Relaxed structures from a DFT study of N2O adsorbed on W(110)

They can include metastable forms and reference structures, such as a clean host or a free molecule. Learned potentials proposed many of the starting structures, and made any amorphous part.

A slab (N2OW64), relaxed in rev-vdW-DF2 with the first 32 atoms held:
67
Lattice="10.9878 0 0 -3.6626 10.3594 0 0 0 25" pbc="T T F"
W 0 0 6
W 2.747 0 6
W 5.494 0 6
W 8.241 0 6
W -0.916 2.59 6
W 1.831 2.59 6
W 4.578 2.59 6
W 7.325 2.59 6
W -1.831 5.18 6
W 0.916 5.18 6
W 3.663 5.18 6
W 6.41 5.18 6
W -2.747 7.769 6
W 0 7.769 6
W 2.747 7.769 6
W 5.494 7.769 6
W 0.916 1.295 8.243
W 3.663 1.295 8.243
W 6.41 1.295 8.243
W 9.156 1.295 8.243
W 0 3.885 8.243
W 2.747 3.885 8.243
W 5.494 3.885 8.243
W 8.241 3.885 8.243
W -0.916 6.475 8.243
W 1.831 6.475 8.243
W 4.578 6.475 8.243
W 7.325 6.475 8.243
W -1.831 9.064 8.243
W 0.916 9.064 8.243
W 3.663 9.064 8.243
W 6.41 9.064 8.243
W 2.739 0.003 10.494
W 5.488 0 10.491
W 8.236 0.001 10.487
W -0.891 2.575 10.513
W 1.842 2.59 10.507
W 4.579 2.599 10.511
W 7.326 2.595 10.491
W 0.919 5.184 10.486
W 3.687 5.187 10.472
W 6.423 5.18 10.473
W 9.157 5.174 10.483
W -2.742 7.765 10.488
W 0.002 7.769 10.481
W 2.746 7.768 10.488
W 5.494 7.766 10.493
W 7.322 10.336 10.457
W 6.482 1.23 12.647
W 1.831 6.49 12.639
W 4.582 6.465 12.626
W 7.328 6.457 12.647
W 6.435 9.065 12.628
W 3.73 1.241 12.732
W 9.156 1.288 12.651
W 2.703 3.927 12.726
W 5.487 3.861 12.713
W 8.225 3.877 12.655
W -0.056 3.956 12.695
W -0.915 6.49 12.653
W -1.816 9.05 12.651
W 3.673 9.05 12.658
W 0.914 9.068 12.662
W 0.93 1.251 12.798
O 4.107 2.925 13.882
N 1.281 3.151 14.015
N 1.326 1.942 14.58

A slab (N2OW64), relaxed in rev-vdW-DF2 with the first 32 atoms held:
67
Lattice="10.9878 0 0 -3.6626 10.3594 0 0 0 25" pbc="T T F"
W 0 0 6
W 2.747 0 6
W 5.494 0 6
W 8.241 0 6
W -0.916 2.59 6
W 1.831 2.59 6
W 4.578 2.59 6
W 7.325 2.59 6
W -1.831 5.18 6
W 0.916 5.18 6
W 3.663 5.18 6
W 6.41 5.18 6
W -2.747 7.769 6
W 0 7.769 6
W 2.747 7.769 6
W 5.494 7.769 6
W 0.916 1.295 8.243
W 3.663 1.295 8.243
W 6.41 1.295 8.243
W 9.156 1.295 8.243
W 0 3.885 8.243
W 2.747 3.885 8.243
W 5.494 3.885 8.243
W 8.241 3.885 8.243
W -0.916 6.475 8.243
W 1.831 6.475 8.243
W 4.578 6.475 8.243
W 7.325 6.475 8.243
W -1.831 9.064 8.243
W 0.916 9.064 8.243
W 3.663 9.064 8.243
W 6.41 9.064 8.243
W 2.745 0.003 10.488
W 5.494 -0.001 10.491
W 8.241 0 10.491
W -0.913 2.586 10.488
W 1.831 2.591 10.486
W 4.578 2.59 10.491
W 7.326 2.591 10.491
W 0.904 5.188 10.496
W 3.661 5.18 10.486
W 6.406 5.18 10.488
W 9.154 5.176 10.482
W -2.734 7.761 10.496
W 0.003 7.773 10.482
W 2.751 7.769 10.488
W 5.496 7.77 10.486
W -3.662 10.358 10.486
W 0.002 3.866 12.645
W 8.232 3.872 12.645
W 1.849 6.48 12.645
W 7.308 6.469 12.645
W -1.832 9.083 12.645
W 0.925 9.077 12.645
W 0.916 1.295 12.659
W 3.663 1.299 12.658
W 6.41 1.295 12.665
W 9.157 1.291 12.658
W 2.745 3.886 12.657
W 5.491 3.884 12.658
W 4.579 6.475 12.659
W 3.667 9.065 12.658
W 6.413 9.063 12.657
W -0.915 6.474 12.759
N -0.916 6.472 14.855
N -0.917 6.469 15.999
O -0.918 6.466 17.192
